Relaxed structures from a DFT study of W at the Σ13 (431)[-111] symmetric tilt grain boundary in bcc Mo

They can include metastable forms and reference structures, such as a clean host or a free molecule. Learned potentials proposed many of the starting structures, and made any amorphous part.

A periodic cell (Mo159W), relaxed in r2SCAN with the first 24 atoms held:
160
Lattice="10.9146 0 0 -4.5478 9.2756 0 0 0 25.2111" pbc="T T T"
Mo 1.447 1.663 0.618
Mo 4.175 1.663 0.618
Mo 6.904 1.663 0.618
Mo 9.633 1.663 0.618
Mo -2.049 4.208 0.898
Mo 0.68 4.208 0.898
Mo 3.409 4.208 0.898
Mo 6.138 4.208 0.898
Mo -2.865 6.838 1.715
Mo -0.137 6.838 1.715
Mo 2.592 6.838 1.715
Mo 5.321 6.838 1.715
Mo -0.591 2.2 23.496
Mo 2.138 2.2 23.496
Mo 4.866 2.2 23.496
Mo 7.595 2.2 23.496
Mo -4.323 8.845 24.313
Mo -1.594 8.845 24.313
Mo 1.135 8.845 24.313
Mo 3.864 8.845 24.313
Mo -0.827 6.301 24.593
Mo 1.902 6.301 24.593
Mo 4.63 6.301 24.593
Mo 7.359 6.301 24.593
Mo -3.893 9.243 2.33
Mo -1.165 9.243 2.33
Mo 1.564 9.243 2.33
Mo 4.293 9.243 2.33
Mo -0.266 2.517 2.942
Mo 2.463 2.518 2.943
Mo 5.191 2.518 2.942
Mo 7.92 2.518 2.942
Mo -1.123 4.976 3.456
Mo 1.605 4.976 3.456
Mo 4.334 4.976 3.456
Mo 7.062 4.976 3.456
Mo -2.055 7.478 4.16
Mo 0.673 7.478 4.159
Mo 3.402 7.478 4.16
Mo 6.131 7.478 4.16
Mo 1.58 0.707 4.775
Mo 4.309 0.707 4.775
Mo 7.037 0.707 4.773
Mo 9.766 0.707 4.775
Mo 0.657 3.21 5.377
Mo 3.386 3.209 5.377
Mo 6.114 3.21 5.377
Mo 8.843 3.211 5.376
Mo -0.224 5.696 5.97
Mo 2.505 5.695 5.969
Mo 5.234 5.696 5.97
Mo 7.962 5.696 5.97
Mo -3.886 8.207 6.637
Mo -1.159 8.207 6.637
Mo 1.571 8.207 6.637
Mo 4.299 8.208 6.638
Mo -0.219 1.419 7.23
Mo 2.509 1.419 7.23
Mo 5.239 1.418 7.232
Mo 7.966 1.419 7.23
Mo -1.143 3.922 7.833
Mo 1.586 3.922 7.833
Mo 4.314 3.921 7.832
Mo 7.043 3.923 7.833
Mo -2.055 6.426 8.448
Mo 0.674 6.425 8.449
Mo 3.402 6.425 8.448
Mo 6.132 6.424 8.448
Mo -2.986 8.927 9.15
Mo -0.258 8.928 9.15
W 2.473 8.925 9.15
Mo 5.204 8.927 9.148
Mo 0.703 2.111 9.665
Mo 3.429 2.113 9.665
Mo 6.158 2.118 9.665
Mo 8.888 2.111 9.665
Mo -0.219 4.658 10.28
Mo 2.511 4.659 10.281
Mo 5.239 4.661 10.282
Mo 7.968 4.661 10.281
Mo -1.245 7.066 10.895
Mo 1.485 7.062 10.896
Mo 4.212 7.067 10.894
Mo 6.942 7.066 10.894
Mo 2.484 0.417 11.702
Mo 5.216 0.417 11.699
Mo 7.938 0.413 11.693
Mo 10.674 0.418 11.702
Mo -1.009 2.962 11.992
Mo 1.72 2.963 11.993
Mo 4.449 2.961 11.993
Mo 7.177 2.964 11.993
Mo -3.277 7.611 13.226
Mo -0.548 7.612 13.226
Mo 2.181 7.612 13.228
Mo 4.91 7.613 13.225
Mo 0.219 5.068 13.499
Mo 2.948 5.067 13.501
Mo 5.675 5.068 13.5
Mo 8.404 5.067 13.499
Mo 1.033 2.435 14.325
Mo 3.761 2.435 14.325
Mo 6.49 2.437 14.326
Mo 9.219 2.436 14.326
Mo 2.062 0.029 14.939
Mo 4.791 0.03 14.938
Mo 7.52 0.03 14.938
Mo 10.249 0.029 14.939
Mo -1.565 6.755 15.549
Mo 1.164 6.755 15.549
Mo 3.893 6.755 15.55
Mo 6.621 6.754 15.549
Mo -0.71 4.298 16.061
Mo 2.019 4.298 16.061
Mo 4.747 4.298 16.062
Mo 7.476 4.298 16.062
Mo 0.221 1.793 16.768
Mo 2.949 1.793 16.768
Mo 5.678 1.793 16.768
Mo 8.407 1.793 16.768
Mo -3.411 8.565 17.382
Mo -0.682 8.565 17.382
Mo 2.047 8.565 17.382
Mo 4.775 8.565 17.382
Mo -2.489 6.061 17.983
Mo 0.239 6.062 17.983
Mo 2.968 6.062 17.983
Mo 5.697 6.062 17.983
Mo -1.609 3.575 18.574
Mo 1.119 3.575 18.574
Mo 3.848 3.575 18.574
Mo 6.577 3.575 18.574
Mo 2.054 1.062 19.245
Mo 4.782 1.062 19.245
Mo 7.511 1.062 19.245
Mo 10.239 1.062 19.245
Mo -1.614 7.85 19.836
Mo 1.115 7.85 19.836
Mo 6.572 7.85 19.836
Mo 3.843 7.85 19.836
Mo -0.692 5.347 20.437
Mo 2.036 5.347 20.437
Mo 4.765 5.347 20.437
Mo 7.494 5.347 20.437
Mo 0.223 2.844 21.052
Mo 2.952 2.844 21.052
Mo 5.681 2.844 21.052
Mo 8.409 2.844 21.052
Mo 1.153 0.339 21.757
Mo 3.882 0.339 21.757
Mo 6.611 0.339 21.757
Mo 9.339 0.339 21.757
Mo -2.538 7.156 22.269
Mo 0.19 7.156 22.269
Mo 2.919 7.156 22.268
Mo 5.648 7.156 22.268
Mo -1.618 4.606 22.882
Mo 1.111 4.606 22.882
Mo 3.84 4.606 22.882
Mo 6.568 4.606 22.882

A periodic cell (Mo159W), relaxed in r2SCAN with the first 24 atoms held:
160
Lattice="10.9146 0 0 -4.5478 9.2756 0 0 0 25.2111" pbc="T T T"
Mo 1.447 1.663 0.618
Mo 4.175 1.663 0.618
Mo 6.904 1.663 0.618
Mo 9.633 1.663 0.618
Mo -2.049 4.208 0.898
Mo 0.68 4.208 0.898
Mo 3.409 4.208 0.898
Mo 6.138 4.208 0.898
Mo -2.865 6.838 1.715
Mo -0.137 6.838 1.715
Mo 2.592 6.838 1.715
Mo 5.321 6.838 1.715
Mo -0.591 2.2 23.496
Mo 2.138 2.2 23.496
Mo 4.866 2.2 23.496
Mo 7.595 2.2 23.496
Mo -4.323 8.845 24.313
Mo -1.594 8.845 24.313
Mo 1.135 8.845 24.313
Mo 3.864 8.845 24.313
Mo -0.827 6.301 24.593
Mo 1.902 6.301 24.593
Mo 4.63 6.301 24.593
Mo 7.359 6.301 24.593
Mo -3.893 9.243 2.329
Mo -1.165 9.243 2.33
Mo 1.564 9.243 2.329
Mo 4.293 9.243 2.329
Mo -0.266 2.517 2.942
Mo 2.463 2.517 2.942
Mo 5.191 2.518 2.942
Mo 7.92 2.518 2.942
Mo -1.124 4.976 3.456
Mo 1.605 4.976 3.456
Mo 4.334 4.976 3.456
Mo 7.062 4.976 3.456
Mo -2.055 7.478 4.16
Mo 0.673 7.478 4.16
Mo 3.402 7.478 4.16
Mo 6.131 7.478 4.16
Mo 1.579 0.707 4.774
Mo 4.308 0.707 4.775
Mo 7.037 0.707 4.774
Mo 9.765 0.707 4.773
Mo 0.656 3.21 5.375
Mo 3.385 3.21 5.376
Mo 6.114 3.21 5.376
Mo 8.842 3.21 5.376
Mo -0.224 5.696 5.969
Mo 2.505 5.697 5.969
Mo 5.233 5.696 5.969
Mo 7.962 5.695 5.97
Mo -3.887 8.206 6.636
Mo -1.158 8.207 6.636
Mo 1.57 8.207 6.636
Mo 4.299 8.207 6.637
Mo -0.221 1.418 7.228
Mo 2.508 1.418 7.231
Mo 5.237 1.418 7.23
Mo 7.964 1.418 7.229
Mo -1.143 3.92 7.834
Mo 1.585 3.923 7.831
Mo 4.315 3.922 7.832
Mo 7.042 3.922 7.833
Mo -2.055 6.424 8.448
Mo 0.673 6.426 8.447
Mo 3.402 6.426 8.448
Mo 6.13 6.424 8.448
Mo -2.985 8.922 9.145
Mo -0.256 8.926 9.148
Mo 2.471 8.927 9.15
Mo 5.2 8.929 9.15
W 0.7 2.112 9.666
Mo 3.431 2.111 9.664
Mo 6.16 2.111 9.665
Mo 8.885 2.112 9.663
Mo -0.217 4.66 10.28
Mo 2.511 4.659 10.28
Mo 5.239 4.66 10.281
Mo 7.966 4.661 10.281
Mo -1.244 7.067 10.894
Mo 1.485 7.066 10.894
Mo 4.213 7.066 10.893
Mo 6.941 7.066 10.895
Mo 2.485 0.419 11.697
Mo 5.213 0.417 11.701
Mo 7.94 0.417 11.703
Mo 10.671 0.419 11.695
Mo -1.006 2.965 11.992
Mo 1.725 2.968 12
Mo 4.451 2.964 11.994
Mo 7.178 2.963 11.993
Mo -3.275 7.613 13.225
Mo -0.548 7.613 13.225
Mo 2.181 7.611 13.226
Mo 4.911 7.613 13.224
Mo 0.217 5.067 13.503
Mo 2.95 5.069 13.503
Mo 5.677 5.068 13.501
Mo 8.405 5.067 13.501
Mo 1.033 2.435 14.33
Mo 3.764 2.436 14.328
Mo 6.491 2.436 14.326
Mo 9.219 2.436 14.325
Mo 2.064 0.029 14.939
Mo 4.792 0.029 14.939
Mo 7.52 0.029 14.938
Mo 10.249 0.029 14.939
Mo -1.565 6.755 15.55
Mo 1.164 6.755 15.55
Mo 3.893 6.755 15.55
Mo 6.621 6.755 15.549
Mo -0.71 4.298 16.062
Mo 2.019 4.298 16.063
Mo 4.748 4.298 16.063
Mo 7.476 4.298 16.062
Mo 0.221 1.793 16.769
Mo 2.95 1.792 16.769
Mo 5.679 1.792 16.769
Mo 8.407 1.793 16.768
Mo -3.41 8.565 17.383
Mo -0.682 8.565 17.383
Mo 2.047 8.565 17.383
Mo 4.775 8.565 17.382
Mo -2.489 6.062 17.983
Mo 0.24 6.062 17.983
Mo 2.968 6.062 17.983
Mo 5.697 6.062 17.983
Mo -1.609 3.574 18.575
Mo 1.119 3.575 18.575
Mo 3.848 3.575 18.575
Mo 6.577 3.575 18.575
Mo 2.054 1.062 19.245
Mo 4.783 1.062 19.245
Mo 7.511 1.062 19.245
Mo 10.24 1.062 19.245
Mo -1.614 7.85 19.836
Mo 1.115 7.85 19.836
Mo 3.843 7.85 19.836
Mo 6.572 7.85 19.836
Mo -0.692 5.347 20.437
Mo 2.036 5.347 20.437
Mo 4.765 5.346 20.437
Mo 7.494 5.347 20.437
Mo 0.223 2.843 21.053
Mo 2.952 2.843 21.053
Mo 5.681 2.843 21.053
Mo 8.409 2.844 21.053
Mo 1.153 0.339 21.757
Mo 3.882 0.339 21.757
Mo 6.611 0.339 21.757
Mo 9.339 0.339 21.757
Mo -2.538 7.156 22.269
Mo 0.191 7.156 22.269
Mo 2.919 7.156 22.269
Mo 5.648 7.156 22.269
Mo -1.618 4.606 22.882
Mo 1.111 4.606 22.882
Mo 3.84 4.606 22.882
Mo 6.568 4.606 22.882

A periodic cell (Mo159W), relaxed in r2SCAN with the first 24 atoms held:
160
Lattice="10.9146 0 0 -4.5478 9.2756 0 0 0 25.2111" pbc="T T T"
Mo 1.447 1.663 0.618
Mo 4.175 1.663 0.618
Mo 6.904 1.663 0.618
Mo 9.633 1.663 0.618
Mo -2.049 4.208 0.898
Mo 0.68 4.208 0.898
Mo 3.409 4.208 0.898
Mo 6.138 4.208 0.898
Mo -2.865 6.838 1.715
Mo -0.137 6.838 1.715
Mo 2.592 6.838 1.715
Mo 5.321 6.838 1.715
Mo -0.591 2.2 23.496
Mo 2.138 2.2 23.496
Mo 4.866 2.2 23.496
Mo 7.595 2.2 23.496
Mo -4.323 8.845 24.313
Mo -1.594 8.845 24.313
Mo 1.135 8.845 24.313
Mo 3.864 8.845 24.313
Mo -0.827 6.301 24.593
Mo 1.902 6.301 24.593
Mo 4.63 6.301 24.593
Mo 7.359 6.301 24.593
Mo -3.893 9.243 2.329
Mo -1.164 9.244 2.329
Mo 1.565 9.244 2.329
Mo 4.293 9.244 2.329
Mo -0.265 2.519 2.942
Mo 2.464 2.519 2.942
Mo 5.193 2.519 2.942
Mo 7.921 2.519 2.942
Mo -1.122 4.978 3.456
Mo 1.607 4.978 3.455
Mo 4.336 4.978 3.455
Mo 7.064 4.978 3.455
Mo -2.054 7.48 4.16
Mo 0.675 7.48 4.16
Mo 3.404 7.48 4.159
Mo 6.133 7.48 4.16
Mo 1.582 0.709 4.774
Mo 4.311 0.71 4.774
Mo 7.039 0.71 4.774
Mo 9.768 0.709 4.774
Mo 0.659 3.213 5.376
Mo 3.388 3.212 5.375
Mo 6.117 3.212 5.375
Mo 8.845 3.213 5.376
Mo -0.221 5.699 5.969
Mo 2.508 5.7 5.968
Mo 5.237 5.699 5.968
Mo 7.965 5.699 5.969
Mo -3.884 8.211 6.637
Mo -1.156 8.211 6.637
Mo 1.573 8.212 6.636
Mo 4.302 8.212 6.636
Mo -0.217 1.423 7.229
Mo 2.512 1.423 7.229
Mo 5.241 1.423 7.23
Mo 7.97 1.423 7.23
Mo -1.139 3.926 7.833
Mo 1.589 3.927 7.829
Mo 4.319 3.926 7.83
Mo 7.047 3.925 7.832
Mo -2.051 6.429 8.447
Mo 0.676 6.431 8.445
Mo 3.407 6.433 8.443
Mo 6.135 6.431 8.446
Mo -2.983 8.932 9.15
Mo -0.255 8.933 9.148
Mo 2.474 8.933 9.149
Mo 5.203 8.934 9.15
Mo 0.707 2.118 9.661
Mo 3.435 2.117 9.664
Mo 6.164 2.115 9.664
Mo 8.892 2.115 9.666
Mo -0.211 4.665 10.28
Mo 2.522 4.674 10.267
Mo 5.248 4.667 10.275
Mo 7.972 4.665 10.279
Mo -1.242 7.071 10.892
Mo 1.486 7.076 10.89
Mo 4.216 7.074 10.89
Mo 6.944 7.072 10.892
Mo 2.491 0.421 11.705
Mo 5.221 0.422 11.704
Mo 7.947 0.421 11.706
Mo 10.678 0.428 11.711
Mo -1.006 2.968 11.995
W 1.724 2.971 11.99
Mo 4.451 2.969 11.988
Mo 7.179 2.967 11.992
Mo -3.281 7.605 13.226
Mo -0.55 7.604 13.226
Mo 2.178 7.605 13.225
Mo 4.906 7.604 13.225
Mo 0.212 5.058 13.508
Mo 2.933 5.051 13.51
Mo 5.671 5.06 13.506
Mo 8.397 5.062 13.507
Mo 1.024 2.423 14.337
Mo 3.755 2.429 14.32
Mo 6.486 2.43 14.323
Mo 9.213 2.429 14.327
Mo 2.058 0.02 14.941
Mo 4.786 0.024 14.936
Mo 7.514 0.023 14.937
Mo 10.242 0.021 14.939
Mo -1.57 6.75 15.551
Mo 3.887 6.748 15.55
Mo 6.616 6.749 15.551
Mo 1.158 6.751 15.552
Mo -0.714 4.292 16.065
Mo 2.015 4.292 16.067
Mo 4.743 4.291 16.063
Mo 7.471 4.292 16.063
Mo 0.215 1.786 16.773
Mo 2.945 1.787 16.769
Mo 5.673 1.788 16.766
Mo 8.402 1.787 16.769
Mo -3.416 8.559 17.384
Mo -0.686 8.56 17.384
Mo 2.042 8.56 17.382
Mo 4.77 8.559 17.383
Mo -2.493 6.057 17.985
Mo 0.235 6.057 17.984
Mo 2.964 6.057 17.984
Mo 5.692 6.057 17.984
Mo -1.613 3.571 18.576
Mo 1.116 3.57 18.576
Mo 3.845 3.57 18.575
Mo 6.573 3.57 18.575
Mo 2.051 1.058 19.246
Mo 4.779 1.058 19.245
Mo 7.507 1.058 19.245
Mo 10.236 1.058 19.247
Mo -1.617 7.847 19.837
Mo 1.112 7.847 19.836
Mo 3.84 7.847 19.836
Mo 6.569 7.847 19.837
Mo -0.695 5.344 20.438
Mo 2.034 5.344 20.438
Mo 4.763 5.344 20.438
Mo 7.491 5.344 20.438
Mo 0.221 2.841 21.053
Mo 2.95 2.841 21.053
Mo 5.679 2.841 21.053
Mo 8.407 2.841 21.053
Mo 1.151 0.337 21.758
Mo 3.88 0.337 21.757
Mo 6.609 0.337 21.757
Mo 9.337 0.337 21.757
Mo -2.54 7.155 22.269
Mo 0.189 7.155 22.269
Mo 2.918 7.155 22.269
Mo 5.646 7.155 22.269
Mo -1.618 4.605 22.883
Mo 1.11 4.606 22.883
Mo 3.839 4.605 22.883
Mo 6.568 4.606 22.883

A periodic cell (Mo159W), relaxed in r2SCAN with the first 24 atoms held:
160
Lattice="10.9146 0 0 -4.5478 9.2756 0 0 0 25.2111" pbc="T T T"
Mo 1.447 1.663 0.618
Mo 4.175 1.663 0.618
Mo 6.904 1.663 0.618
Mo 9.633 1.663 0.618
Mo -2.049 4.208 0.898
Mo 0.68 4.208 0.898
Mo 3.409 4.208 0.898
Mo 6.138 4.208 0.898
Mo -2.865 6.838 1.715
Mo -0.137 6.838 1.715
Mo 2.592 6.838 1.715
Mo 5.321 6.838 1.715
Mo -0.591 2.2 23.496
Mo 2.138 2.2 23.496
Mo 4.866 2.2 23.496
Mo 7.595 2.2 23.496
Mo -4.323 8.845 24.313
Mo -1.594 8.845 24.313
Mo 1.135 8.845 24.313
Mo 3.864 8.845 24.313
Mo -0.827 6.301 24.593
Mo 1.902 6.301 24.593
Mo 4.63 6.301 24.593
Mo 7.359 6.301 24.593
Mo -3.893 9.243 2.329
Mo -1.164 9.243 2.33
Mo 1.564 9.243 2.329
Mo 4.293 9.243 2.329
Mo -0.266 2.518 2.942
Mo 2.464 2.518 2.942
Mo 5.192 2.518 2.942
Mo 7.921 2.518 2.942
Mo -1.123 4.977 3.456
Mo 1.606 4.976 3.456
Mo 4.335 4.976 3.456
Mo 7.063 4.976 3.456
Mo -2.054 7.478 4.16
Mo 0.674 7.478 4.16
Mo 3.403 7.479 4.16
Mo 6.132 7.478 4.16
Mo 1.58 0.708 4.774
Mo 4.309 0.707 4.775
Mo 7.038 0.707 4.775
Mo 9.767 0.708 4.775
Mo 0.657 3.211 5.375
Mo 3.387 3.21 5.375
Mo 6.115 3.211 5.377
Mo 8.844 3.21 5.376
Mo -0.223 5.697 5.969
Mo 2.506 5.697 5.968
Mo 5.235 5.697 5.969
Mo 7.963 5.697 5.97
Mo -3.886 8.208 6.637
Mo -1.156 8.207 6.638
Mo 1.572 8.208 6.637
Mo 4.301 8.209 6.636
Mo -0.219 1.419 7.231
Mo 2.51 1.419 7.229
Mo 5.239 1.419 7.23
Mo 7.967 1.419 7.23
Mo -1.142 3.922 7.833
Mo 1.587 3.922 7.83
Mo 4.316 3.922 7.833
Mo 7.045 3.922 7.833
Mo -2.054 6.426 8.448
Mo 0.675 6.425 8.448
Mo 3.404 6.427 8.445
Mo 6.133 6.427 8.447
Mo -2.984 8.929 9.149
Mo -0.256 8.928 9.149
Mo 2.472 8.929 9.15
Mo 5.201 8.93 9.15
Mo 0.705 2.114 9.665
Mo 3.432 2.113 9.663
Mo 6.162 2.112 9.665
Mo 8.889 2.113 9.665
Mo -0.212 4.66 10.282
W 2.517 4.662 10.277
Mo 5.244 4.661 10.28
Mo 7.97 4.662 10.28
Mo -1.242 7.067 10.894
Mo 1.487 7.07 10.896
Mo 4.211 7.064 10.896
Mo 6.943 7.068 10.894
Mo 2.487 0.414 11.699
Mo 5.213 0.421 11.703
Mo 7.943 0.419 11.704
Mo 10.669 0.414 11.699
Mo -1.008 2.962 11.994
Mo 1.715 2.953 11.999
Mo 4.446 2.967 11.991
Mo 7.178 2.964 11.992
Mo -3.276 7.612 13.225
Mo -0.547 7.611 13.226
Mo 2.181 7.617 13.229
Mo 4.91 7.613 13.226
Mo 0.218 5.066 13.505
Mo 2.945 5.072 13.488
Mo 5.677 5.067 13.503
Mo 8.404 5.067 13.502
Mo 1.029 2.436 14.332
Mo 3.761 2.436 14.325
Mo 6.489 2.436 14.324
Mo 9.217 2.436 14.327
Mo 2.062 0.029 14.939
Mo 4.79 0.029 14.939
Mo 7.521 0.03 14.94
Mo 10.249 0.029 14.939
Mo -1.566 6.755 15.55
Mo 1.165 6.754 15.549
Mo 3.892 6.756 15.55
Mo 6.62 6.755 15.55
Mo -0.711 4.298 16.063
Mo 2.019 4.298 16.061
Mo 4.746 4.298 16.059
Mo 7.476 4.298 16.062
Mo 0.22 1.792 16.77
Mo 2.95 1.793 16.768
Mo 5.678 1.793 16.768
Mo 8.406 1.793 16.769
Mo -3.411 8.565 17.383
Mo -0.682 8.565 17.383
Mo 2.046 8.565 17.383
Mo 4.775 8.565 17.383
Mo -2.49 6.062 17.983
Mo 0.239 6.062 17.983
Mo 2.968 6.062 17.983
Mo 5.696 6.061 17.983
Mo -1.61 3.575 18.575
Mo 1.119 3.575 18.575
Mo 3.848 3.575 18.574
Mo 6.576 3.575 18.574
Mo 2.054 1.062 19.245
Mo 4.782 1.062 19.245
Mo 7.511 1.062 19.245
Mo 10.239 1.062 19.246
Mo -1.614 7.85 19.836
Mo 3.843 7.85 19.836
Mo 6.572 7.85 19.836
Mo 1.114 7.85 19.836
Mo -0.693 5.347 20.437
Mo 2.036 5.347 20.437
Mo 4.765 5.347 20.437
Mo 7.493 5.347 20.437
Mo 0.223 2.844 21.053
Mo 2.952 2.844 21.052
Mo 5.68 2.844 21.052
Mo 8.409 2.844 21.052
Mo 1.153 0.339 21.757
Mo 3.882 0.339 21.757
Mo 6.611 0.339 21.757
Mo 9.339 0.339 21.757
Mo -2.538 7.156 22.269
Mo 0.19 7.156 22.269
Mo 2.919 7.156 22.269
Mo 5.648 7.156 22.269
Mo -1.618 4.606 22.882
Mo 1.111 4.606 22.882
Mo 3.84 4.606 22.882
Mo 6.568 4.606 22.882

A periodic cell (Mo159W), relaxed in r2SCAN with the first 24 atoms held:
160
Lattice="10.9146 0 0 -4.5478 9.2756 0 0 0 25.2111" pbc="T T T"
Mo 1.447 1.663 0.618
Mo 4.175 1.663 0.618
Mo 6.904 1.663 0.618
Mo 9.633 1.663 0.618
Mo -2.049 4.208 0.898
Mo 0.68 4.208 0.898
Mo 3.409 4.208 0.898
Mo 6.138 4.208 0.898
Mo -2.865 6.838 1.715
Mo -0.137 6.838 1.715
Mo 2.592 6.838 1.715
Mo 5.321 6.838 1.715
Mo -0.591 2.2 23.496
Mo 2.138 2.2 23.496
Mo 4.866 2.2 23.496
Mo 7.595 2.2 23.496
Mo -4.323 8.845 24.313
Mo -1.594 8.845 24.313
Mo 1.135 8.845 24.313
Mo 3.864 8.845 24.313
Mo -0.827 6.301 24.593
Mo 1.902 6.301 24.593
Mo 4.63 6.301 24.593
Mo 7.359 6.301 24.593
Mo -3.894 9.242 2.329
Mo -1.166 9.242 2.329
Mo 1.563 9.242 2.329
Mo 4.292 9.242 2.329
Mo -0.268 2.516 2.942
Mo 2.461 2.516 2.942
Mo 5.189 2.516 2.942
Mo 7.918 2.516 2.942
Mo -1.126 4.974 3.455
Mo 1.603 4.974 3.455
Mo 4.332 4.974 3.455
Mo 7.06 4.974 3.455
Mo -2.058 7.476 4.16
Mo 0.671 7.476 4.159
Mo 3.4 7.476 4.16
Mo 6.129 7.475 4.16
Mo 1.576 0.704 4.774
Mo 4.305 0.704 4.774
Mo 7.034 0.705 4.774
Mo 9.763 0.704 4.774
Mo 0.653 3.207 5.376
Mo 3.381 3.207 5.376
Mo 6.11 3.207 5.376
Mo 8.839 3.207 5.376
Mo -0.228 5.692 5.968
Mo 2.501 5.692 5.969
Mo 5.229 5.693 5.97
Mo 7.958 5.692 5.97
Mo -3.892 8.203 6.636
Mo -1.163 8.204 6.635
Mo 1.566 8.204 6.634
Mo 4.295 8.203 6.635
Mo -0.225 1.414 7.229
Mo 2.504 1.414 7.229
Mo 5.232 1.415 7.228
Mo 7.962 1.415 7.229
Mo -1.149 3.917 7.833
Mo 1.58 3.916 7.832
Mo 4.309 3.917 7.833
Mo 7.037 3.917 7.833
Mo -2.063 6.419 8.447
Mo 0.665 6.42 8.443
Mo 3.396 6.42 8.449
Mo 6.124 6.42 8.45
Mo -2.992 8.922 9.147
Mo -0.263 8.922 9.146
Mo 2.467 8.922 9.142
Mo 5.195 8.922 9.148
Mo 0.696 2.106 9.663
Mo 3.425 2.106 9.662
Mo 6.154 2.107 9.662
Mo 8.883 2.107 9.663
Mo -0.222 4.656 10.285
Mo 2.504 4.652 10.282
Mo 5.233 4.654 10.284
Mo 7.961 4.654 10.283
Mo -1.249 7.061 10.894
W 1.476 7.067 10.889
Mo 4.205 7.061 10.899
Mo 6.939 7.06 10.895
Mo 2.476 0.412 11.694
Mo 5.208 0.402 11.683
Mo 7.935 0.407 11.694
Mo 10.664 0.41 11.695
Mo -1.013 2.954 11.992
Mo 1.716 2.952 11.994
Mo 4.444 2.956 11.992
Mo 7.173 2.954 11.993
Mo -3.27 7.617 13.225
Mo -0.536 7.62 13.221
Mo 2.196 7.626 13.24
Mo 4.918 7.619 13.229
Mo 0.231 5.08 13.487
Mo 2.955 5.076 13.495
Mo 5.684 5.073 13.493
Mo 8.413 5.074 13.493
Mo 1.036 2.442 14.328
Mo 3.765 2.443 14.328
Mo 6.494 2.443 14.329
Mo 9.224 2.443 14.327
Mo 2.071 0.034 14.938
Mo 4.799 0.036 14.941
Mo 7.531 0.039 14.946
Mo 10.258 0.036 14.941
Mo -1.558 6.76 15.547
Mo 6.629 6.76 15.549
Mo 1.169 6.76 15.551
Mo 3.901 6.759 15.552
Mo -0.704 4.304 16.06
Mo 2.023 4.304 16.06
Mo 4.753 4.304 16.061
Mo 7.481 4.304 16.061
Mo 0.228 1.798 16.769
Mo 2.955 1.798 16.769
Mo 5.684 1.799 16.77
Mo 8.413 1.799 16.771
Mo -3.404 8.569 17.383
Mo -0.676 8.57 17.383
Mo 2.053 8.57 17.384
Mo 4.782 8.569 17.384
Mo -2.484 6.067 17.983
Mo 0.244 6.066 17.983
Mo 2.973 6.066 17.984
Mo 5.703 6.066 17.984
Mo -1.604 3.579 18.574
Mo 1.124 3.579 18.574
Mo 3.853 3.579 18.574
Mo 6.582 3.58 18.575
Mo 2.058 1.066 19.245
Mo 4.786 1.066 19.245
Mo 7.515 1.066 19.246
Mo 10.244 1.066 19.246
Mo -1.61 7.853 19.836
Mo 1.118 7.854 19.836
Mo 3.847 7.853 19.836
Mo 6.576 7.853 19.836
Mo -0.689 5.35 20.437
Mo 2.04 5.35 20.437
Mo 4.769 5.35 20.437
Mo 7.497 5.349 20.437
Mo 0.226 2.846 21.052
Mo 2.954 2.846 21.052
Mo 5.683 2.846 21.053
Mo 8.412 2.846 21.053
Mo 1.156 0.341 21.757
Mo 3.884 0.341 21.757
Mo 6.613 0.341 21.757
Mo 9.342 0.341 21.757
Mo -2.536 7.158 22.269
Mo 0.192 7.158 22.269
Mo 2.921 7.158 22.269
Mo 5.65 7.158 22.269
Mo -1.616 4.607 22.882
Mo 1.112 4.607 22.882
Mo 3.841 4.607 22.882
Mo 6.57 4.607 22.882
